Relaxed structures: amorphous Ni52Ir39Ta9

A learned potential made each cell by melting and quenching, and DFT then relaxed it at 0 K.

A cell of the glass, with its volume free (39 Ir, 52 Ni and 9 Ta atoms), relaxed in r2SCAN:
100
Lattice="10.8959 0 0 0 10.8959 0 0 0 10.8959" pbc="T T T"
Ir 4.222 5.48 0.12
Ni 3.065 3 0.316
Ni 3.908 8.941 0.485
Ni 1.354 9.46 0.455
Ta 3.325 0.517 0.648
Ir 9.521 5.5 0.637
Ni 1.796 5.052 0.656
Ir 5.487 3.313 0.979
Ni 9.688 0.664 1.155
Ni 7.641 9.967 1.228
Ir 0.772 7.202 1.273
Ir 7.814 7.515 1.283
Ir 7.403 1.621 1.391
Ni 9.614 2.971 1.508
Ni 7.649 4.206 1.882
Ir 10.033 9.171 1.863
Ir 5.429 10.851 1.872
Ta 1.248 2.91 2.094
Ir 5.879 5.978 2.128
Ta 3.348 6.979 2.219
Ir 0.958 0.213 2.349
Ni 3.563 4.414 2.298
Ni 5.591 8.439 2.375
Ni 4.018 2.069 2.586
Ir 2.897 9.487 2.624
Ir 9.671 6.736 2.99
Ir 1.307 5.437 3.149
Ni 8.249 0.32 3.311
Ni 9.934 4.305 3.325
Ni 8.129 8.731 3.456
Ni 5.641 3.834 3.584
Ni 6.183 1.432 3.687
Ni 8.079 2.769 3.665
Ir 10.365 1.863 3.763
Ta 0.795 8.103 3.971
Ir 7.608 5.331 4.15
Ni 4.127 0.07 4.206
Ni 6.205 9.904 4.172
Ir 2.135 1.691 4.262
Ni 4.784 6.01 4.395
Ir 10.136 10.163 4.387
Ir 4.081 8.415 4.603
Ir 3.043 4.205 4.654
Ni 1.927 10.181 4.878
Ir 10.664 5.729 5.235
Ir 6.657 7.493 5.162
Ir 4.503 2.22 5.256
Ni 0.797 3.426 5.339
Ni 9.394 7.824 5.381
Ir 2.324 6.564 5.478
Ni 8.663 1.286 5.638
Ni 9.327 3.635 5.639
Ta 6.86 3.404 5.894
Ni 6.369 0.704 5.965
Ir 7.916 9.681 5.956
Ir 0.333 1.024 6.099
Ni 8.396 5.848 6.491
Ni 5.378 9.431 6.499
Ir 0.298 9.276 6.565
Ni 2.907 0.673 6.717
Ir 4.762 4.641 6.704
Ni 4.583 7.111 6.662
Ni 2.854 3.1 6.93
Ir 2.867 8.998 7.003
Ni 1.136 4.93 7.163
Ni 10.684 6.886 7.311
Ni 9.384 0.057 7.562
Ni 5.102 1.885 7.558
Ta 6.839 7.726 7.773
Ir 7.632 1.992 7.951
Ni 0.883 2.631 8.047
Ir 9.64 4.126 8.043
Ni 2.592 6.668 8.007
Ni 7.081 4.653 8.117
Ni 9.25 8.657 8.071
Ni 6.984 10.35 8.206
Ni 1.006 0.155 8.311
Ni 4.588 10.658 8.302
Ni 5.08 6.122 8.745
Ni 4.403 8.338 8.887
Ir 0.898 8.459 8.938
Ir 8.688 6.348 9.009
Ir 3.094 1.641 9.099
Ni 9.915 1.679 9.061
Ir 2.538 4.385 9.146
Ta 5.063 3.641 9.252
Ni 2.761 9.956 9.512
Ta 0.444 5.947 9.562
Ni 7.779 8.694 9.975
Ir 10.176 10.215 9.976
Ni 8.071 0.419 10.121
Ir 5.793 1.352 10.083
Ta 8.228 3.197 10.234
Ni 5.773 9.839 10.322
Ir 0.058 3.492 10.394
Ni 2.632 7.253 10.385
Ir 6.883 5.385 10.622
Ni 9.909 7.876 10.571
Ir 0.976 1.144 10.731
Ni 5.655 7.54 10.826

A cell of the glass, with its volume free (39 Ir, 52 Ni and 9 Ta atoms), relaxed in r2SCAN:
100
Lattice="10.8881 0 0 0 10.8881 0 0 0 10.8881" pbc="T T T"
Ni 4.009 4.6 0.055
Ni 2.078 9.879 0.142
Ni 10.54 10.103 0.34
Ir 4.723 2.073 0.513
Ir 9.967 5.891 0.475
Ni 0.406 7.91 0.82
Ir 6.725 0.399 0.868
Ir 1.621 5.547 0.969
Ir 9.261 1.268 1.093
Ir 6.2 5.314 1.209
Ir 3.901 8.732 1.316
Ni 8.415 9.497 1.296
Ni 0.954 0.883 1.369
Ni 7.108 2.871 1.367
Ni 6.174 7.815 1.386
Ta 10.744 3.449 1.451
Ni 2.572 2.527 1.63
Ni 4.029 6.275 1.899
Ni 3.454 0.202 2.079
Ni 8.473 4.72 2.106
Ir 8.448 7.142 2.174
Ni 4.481 3.869 2.447
Ir 1.63 9.339 2.515
Ir 5.47 1.569 2.896
Ir 5.871 9.753 2.879
Ir 10.682 5.74 2.998
Ir 10.287 10.677 2.997
Ni 2.028 6.894 3.068
Ni 7.791 0.425 3.176
Ir 2.039 4.294 3.213
Ni 10.435 8.244 3.19
Ir 8.839 2.717 3.275
Ir 0.578 2.032 3.726
Ni 6.637 4.018 3.678
Ni 8.164 9.008 3.677
Ni 3.071 1.874 3.803
Ir 6.23 7.114 3.788
Ta 3.821 8.46 3.922
Ni 8.417 5.668 4.313
Ir 4.122 5.666 4.418
Ni 4.464 0.08 4.672
Ir 1.849 10.719 4.714
Ni 1.455 8.268 5.034
Ni 9.326 1.143 5.075
Ir 6.685 1.539 5.092
Ir 4.662 3.204 5.066
Ta 10.513 4.088 5.052
Ni 10.308 6.922 5.213
Ir 1.681 5.816 5.359
Ir 10.018 9.547 5.416
Ni 2.008 3.236 5.46
Ni 5.782 8.955 5.474
Ni 7.699 10.315 5.658
Ir 8.124 3.418 5.805
Ir 7.965 7.769 5.839
Ir 6.405 5.426 5.914
Ir 3.485 9.47 6.434
Ta 0.445 1.182 6.479
Ir 3.252 1.407 6.518
Ni 8.979 5.597 6.7
Ta 4.404 6.986 6.748
Ni 5.677 0.203 6.847
Ni 3.341 4.527 6.829
Ni 1.091 9.637 6.937
Ni 5.825 2.659 7.229
Ni 0.391 5.287 7.434
Ta 8.152 1.226 7.523
Ir 1.869 7.291 7.486
Ni 9.849 3.177 7.554
Ta 10.131 7.864 7.569
Ir 1.418 3.046 7.923
Ni 5.542 9.002 7.925
Ir 8.041 9.423 7.955
Ir 7.584 4.251 8.235
Ir 6.938 6.913 8.187
Ni 10.223 10.525 8.24
Ir 5.119 5.056 8.388
Ni 4.025 0.268 8.542
Ni 1.68 0.253 8.585
Ir 3.888 2.8 8.858
Ni 2.678 5.406 9.034
Ni 9.178 6.063 9.007
Ir 3.363 8.867 8.999
Ir 6.224 1.085 9.255
Ni 0.819 8.887 9.342
Ni 0.571 6.506 9.546
Ni 10.398 4.11 9.632
Ta 10.834 1.538 9.821
Ni 8.444 2.435 9.787
Ni 8.555 0.04 9.924
Ni 9.362 8.414 9.964
Ni 6.1 3.529 10.102
Ta 4.98 7.04 10.112
Ir 6.693 9.167 10.143
Ir 1.779 3.468 10.408
Ni 2.668 1.154 10.523
Ni 8.123 4.523 10.655
Ni 7.632 6.889 10.668
Ni 2.527 7.367 10.664
Ni 4.588 10.459 10.705

A cell of the glass, with its volume free (39 Ir, 52 Ni and 9 Ta atoms), relaxed in r2SCAN:
100
Lattice="10.8991 0 0 0 10.8991 0 0 0 10.8991" pbc="T T T"
Ir 4.927 6.119 0.084
Ta 4.391 3.509 0.26
Ni 8.775 9.847 0.364
Ir 5.26 1.017 0.648
Ir 2.701 1.474 0.556
Ir 7.048 7.577 0.669
Ni 6.847 4.937 0.801
Ni 0.328 6.803 0.888
Ni 0.267 2.557 1.056
Ta 2.603 5.854 1.106
Ni 6.507 9.942 1.177
Ni 1.401 10.012 1.197
Ir 4.409 8.418 1.25
Ni 7.852 1.097 1.355
Ir 8.803 3.487 1.58
Ni 9.06 5.967 1.553
Ni 10.179 0.3 1.745
Ni 2.26 3.587 1.865
Ni 10.001 8.519 1.891
Ni 3.643 10.63 2.123
Ni 6.296 2.924 2.17
Ni 0.125 4.708 2.202
Ir 2.057 7.98 2.454
Ni 4.02 2.156 2.57
Ni 5.654 6.738 2.631
Ir 1.417 0.973 2.731
Ir 8.254 10.03 2.847
Ir 4.551 4.614 2.976
Ni 8.072 7.525 3.047
Ni 5.869 0.49 3.187
Ir 7.379 5.017 3.214
Ni 5.945 9.036 3.225
Ir 10.299 2.581 3.478
Ni 0.451 9.636 3.515
Ni 7.933 1.751 3.595
Ir 2.087 5.492 3.706
Ir 10.635 6.746 3.66
Ni 1.922 2.909 4.123
Ir 3.646 9.145 4.053
Ni 9.704 0.317 4.37
Ir 3.432 0.826 4.499
Ir 5.438 2.593 4.603
Ni 9.328 8.655 4.751
Ni 1.784 7.733 4.883
Ir 6.494 7.499 4.971
Ni 1.032 0.577 5.115
Ir 4.117 6.657 5.064
Ni 7.31 9.892 5.103
Ir 8.351 3.662 5.231
Ta 0.186 4.373 5.219
Ni 6.063 5.016 5.325
Ta 8.611 6.19 5.381
Ta 3.551 4.116 5.588
Ni 5.152 10.463 5.67
Ni 0.366 9.272 5.912
Ir 7.209 1.349 5.954
Ir 10.054 2.011 6.296
Ir 2.708 9.968 6.327
Ir 0.107 6.744 6.436
Ir 9.179 10.435 6.635
Ir 1.755 2.431 6.661
Ni 4.086 1.52 6.781
Ni 7.835 8.253 6.886
Ni 5.791 3.195 7.016
Ir 5.105 8.263 7.034
Ta 2.576 7.265 7.266
Ni 7.357 4.908 7.394
Ni 0.669 0.211 7.478
Ni 9.74 4.298 7.499
Ir 4.674 5.652 7.494
Ir 6.696 10.346 7.601
Ir 1.312 4.736 7.823
Ni 10.367 8.802 8.081
Ta 8.099 2.391 8.193
Ni 3.525 3.498 8.225
Ir 9.103 6.585 8.205
Ni 4.264 10.375 8.221
Ni 0.082 2.424 8.652
Ir 1.915 9.362 8.765
Ir 2.591 1.173 8.852
Ta 6.587 6.905 8.933
Ir 5.22 1.82 9.037
Ir 9.668 0.117 9.108
Ni 8.175 8.998 9.133
Ni 5.708 4.338 9.244
Ir 0.673 6.94 9.228
Ni 3.913 7.75 9.356
Ni 2.955 5.525 9.498
Ir 8.292 4.602 9.735
Ir 7.304 0.46 9.903
Ir 5.775 9.241 9.868
Ni 1.896 3.375 10.107
Ni 0.64 0.717 10.394
Ta 10.734 4.687 10.353
Ni 10.885 9.161 10.445
Ni 9.328 2.14 10.464
Ni 9.25 7.368 10.536
Ni 3.492 10.195 10.528
Ni 6.928 2.764 10.695
Ni 2.171 8.116 10.894

A cell of the glass, with its volume free (39 Ir, 52 Ni and 9 Ta atoms), relaxed in r2SCAN:
100
Lattice="10.8868 0 0 0 10.8868 0 0 0 10.8868" pbc="T T T"
Ir 0.2 1.914 0.335
Ni 5.563 9.52 0.274
Ni 4.963 2.825 0.445
Ni 1.104 4.223 0.492
Ni 3.412 4.968 0.644
Ir 7.287 7.439 0.746
Ir 3.186 9.51 0.895
Ni 9.395 0.122 1.013
Ir 6.824 0.991 0.96
Ir 4.654 7.2 0.97
Ni 8.602 5.225 1.074
Ir 10.83 6.468 1.213
Ni 9.482 8.611 1.16
Ir 6.105 4.962 1.258
Ni 2.214 7.32 1.419
Ni 1.948 0.741 1.618
Ni 0.69 9.493 1.621
Ni 4.314 0.758 1.748
Ta 8.935 2.688 1.662
Ni 3.083 3.031 1.977
Ni 7.395 9.619 2.018
Ni 0.711 2.762 2.584
Ni 5.021 9.134 2.573
Ir 1.796 5.174 2.706
Ni 10.215 4.661 2.783
Ir 5.473 2.827 2.861
Ni 4.282 5.226 2.881
Ta 8.75 6.943 3.037
Ni 0.071 0.539 3.134
Ir 6.147 6.811 3.113
Ir 8.356 0.783 3.222
Ni 7.815 4.472 3.39
Ni 3.486 7.46 3.412
Ir 9.561 9.383 3.495
Ir 2.465 9.809 3.453
Ir 5.891 0.314 3.584
Ta 0.779 7.607 3.602
Ta 2.628 1.538 3.851
Ni 9.528 2.74 4.315
Ni 7.05 8.938 4.294
Ni 3.409 3.816 4.45
Ni 7.13 2.227 4.775
Ir 0.919 3.831 4.78
Ni 4.674 9.398 4.86
Ir 5.773 4.434 4.954
Ir 9.939 5.672 5.038
Ni 4.715 1.924 5.209
Ir 2.444 5.996 5.151
Ni 0.542 1.404 5.325
Ni 4.844 6.794 5.325
Ni 9.325 0.182 5.429
Ir 7.409 6.543 5.392
Ir 0.544 9.687 5.383
Ni 2.675 8.353 5.697
Ir 2.745 0.078 5.926
Ni 8.093 4.108 5.942
Ta 9.086 8.406 5.854
Ta 6.481 10.88 6.117
Ni 0.517 7.242 6.189
Ni 6.23 8.371 6.58
Ir 2.391 2.67 6.676
Ir 10.258 3.175 6.806
Ni 8.314 1.652 6.949
Ta 4.108 4.58 6.948
Ni 6.175 2.903 7.023
Ir 1.171 5.021 7.21
Ni 4.164 9.457 7.177
Ni 6.504 5.414 7.437
Ir 4.586 1.008 7.511
Ir 10.696 0.576 7.62
Ta 9.461 5.723 7.694
Ir 4.358 7.046 7.733
Ir 8.398 10.147 7.731
Ni 1.574 9.662 7.858
Ni 1.971 7.347 7.976
Ni 10.414 8.431 7.974
Ni 7.854 7.743 8.141
Ni 8.119 3.59 8.274
Ni 2.307 0.993 8.365
Ni 5.928 9.829 8.636
Ni 0.717 2.713 8.867
Ni 4.714 2.886 9.021
Ir 6.667 1.272 9.091
Ir 2.631 4.31 9.184
Ni 3.525 8.976 9.377
Ta 9.208 1.445 9.531
Ni 0.592 5.842 9.49
Ir 5.024 5.263 9.61
Ir 7.613 5.671 9.642
Ni 5.85 7.622 9.554
Ni 10.211 9.932 9.817
Ni 3.023 6.678 9.944
Ir 9.498 7.387 9.992
Ir 4.258 0.501 10.088
Ir 9.796 4.072 10.079
Ir 1.543 10.754 10.233
Ir 1.104 8.215 10.258
Ir 7.812 9.694 10.28
Ni 2.604 2.301 10.596
Ir 7.316 3.272 10.59

A cell of the glass, with its volume free (39 Ir, 52 Ni and 9 Ta atoms), relaxed in r2SCAN:
100
Lattice="10.871 0 0 0 10.871 0 0 0 10.871" pbc="T T T"
Ni 4.927 5.435 0.008
Ir 5.376 7.993 0.108
Ni 2.769 1.8 0.387
Ni 0.192 9.727 0.404
Ir 9.173 0.909 0.463
Ni 6.72 10.424 0.533
Ta 9.42 3.587 0.826
Ir 1.517 7.626 0.88
Ir 6.712 4.079 1.015
Ni 5.065 1.588 1.17
Ni 7.882 8.103 1.191
Ni 4.331 10.13 1.331
Ir 0.636 1.045 1.443
Ni 2.817 5.602 1.408
Ir 1.204 3.581 1.486
Ni 3.826 3.536 1.766
Ni 0.146 5.844 1.898
Ni 7.416 1.778 1.988
Ni 8.644 5.855 1.955
Ir 6.183 6.434 2.074
Ir 2.016 9.754 2.25
Ir 3.806 7.688 2.276
Ir 10.108 8.342 2.326
Ni 6.112 8.952 2.413
Ta 8.475 10.324 2.64
Ni 5.819 0.356 2.896
Ir 3.321 1.045 2.864
Ni 9.555 1.826 3.13
Ni 5.545 2.878 3.199
Ir 7.912 3.826 3.255
Ni 10.376 4.1 3.375
Ni 1.436 7.501 3.354
Ni 1.19 2.26 3.558
Ir 4.501 5.219 3.553
Ni 7.907 7.559 3.598
Ir 1.826 5.053 3.669
Ir 0.099 10.682 3.701
Ni 4.035 9.642 3.839
Ir 10.158 6.441 4.238
Ni 3.371 3.059 4.25
Ni 5.611 7.566 4.279
Ir 7.204 1.704 4.668
Ni 9.54 8.838 4.729
Ir 6.752 9.792 4.68
Ni 3.341 7.144 4.797
Ir 1.795 9.125 5.103
Ni 8.957 0.13 5.173
Ni 2.212 0.755 5.245
Ta 4.789 0.814 5.176
Ir 7.724 5.513 5.205
Ni 9.13 3.309 5.332
Ni 10.673 1.631 5.436
Ta 5.678 3.792 5.564
Ir 0.884 3.803 5.722
Ni 3.213 4.88 5.824
Ni 1.261 6.44 5.822
Ni 4.355 8.951 6.127
Ir 5.388 6.273 6.302
Ta 7.482 7.909 6.286
Ni 0.169 10.435 6.468
Ni 3.535 2.582 6.559
Ta 9.866 5.486 6.643
Ni 10.579 8.072 6.587
Ni 8.255 1.389 6.996
Ni 7.661 3.618 7.173
Ir 6.173 10.406 7.165
Ni 8.801 9.773 7.298
Ir 3.57 0.233 7.446
Ir 1.292 1.667 7.411
Ir 3.168 6.802 7.424
Ni 10.145 3.088 7.546
Ir 1.962 9.047 7.652
Ni 7.406 5.805 7.795
Ta 5.79 1.995 8.098
Ta 1.784 4.407 8.085
Ir 4.501 4.409 8.107
Ni 9.091 7.39 8.374
Ir 0.643 6.729 8.488
Ni 10.131 0.763 8.65
Ir 4.429 8.92 8.667
Ni 5.403 6.631 8.783
Ni 3.181 2.263 8.905
Ir 10.67 9.256 8.877
Ir 7.045 8.609 8.96
Ir 7.733 0.251 9.11
Ni 8.724 2.585 9.325
Ir 9.504 4.975 9.268
Ni 6.877 4.069 9.379
Ir 1.576 0.265 9.595
Ir 4.629 0.403 9.92
Ir 0.55 2.734 9.877
Ir 3.064 6.793 9.973
Ni 4.886 3.113 10.32
Ni 2.821 4.152 10.381
Ta 7.479 6.269 10.415
Ni 0.803 5.287 10.536
Ni 8.815 9.416 10.479
Ni 6.851 1.906 10.577
Ni 2.861 9.312 10.552
Ir 10 7.226 10.726
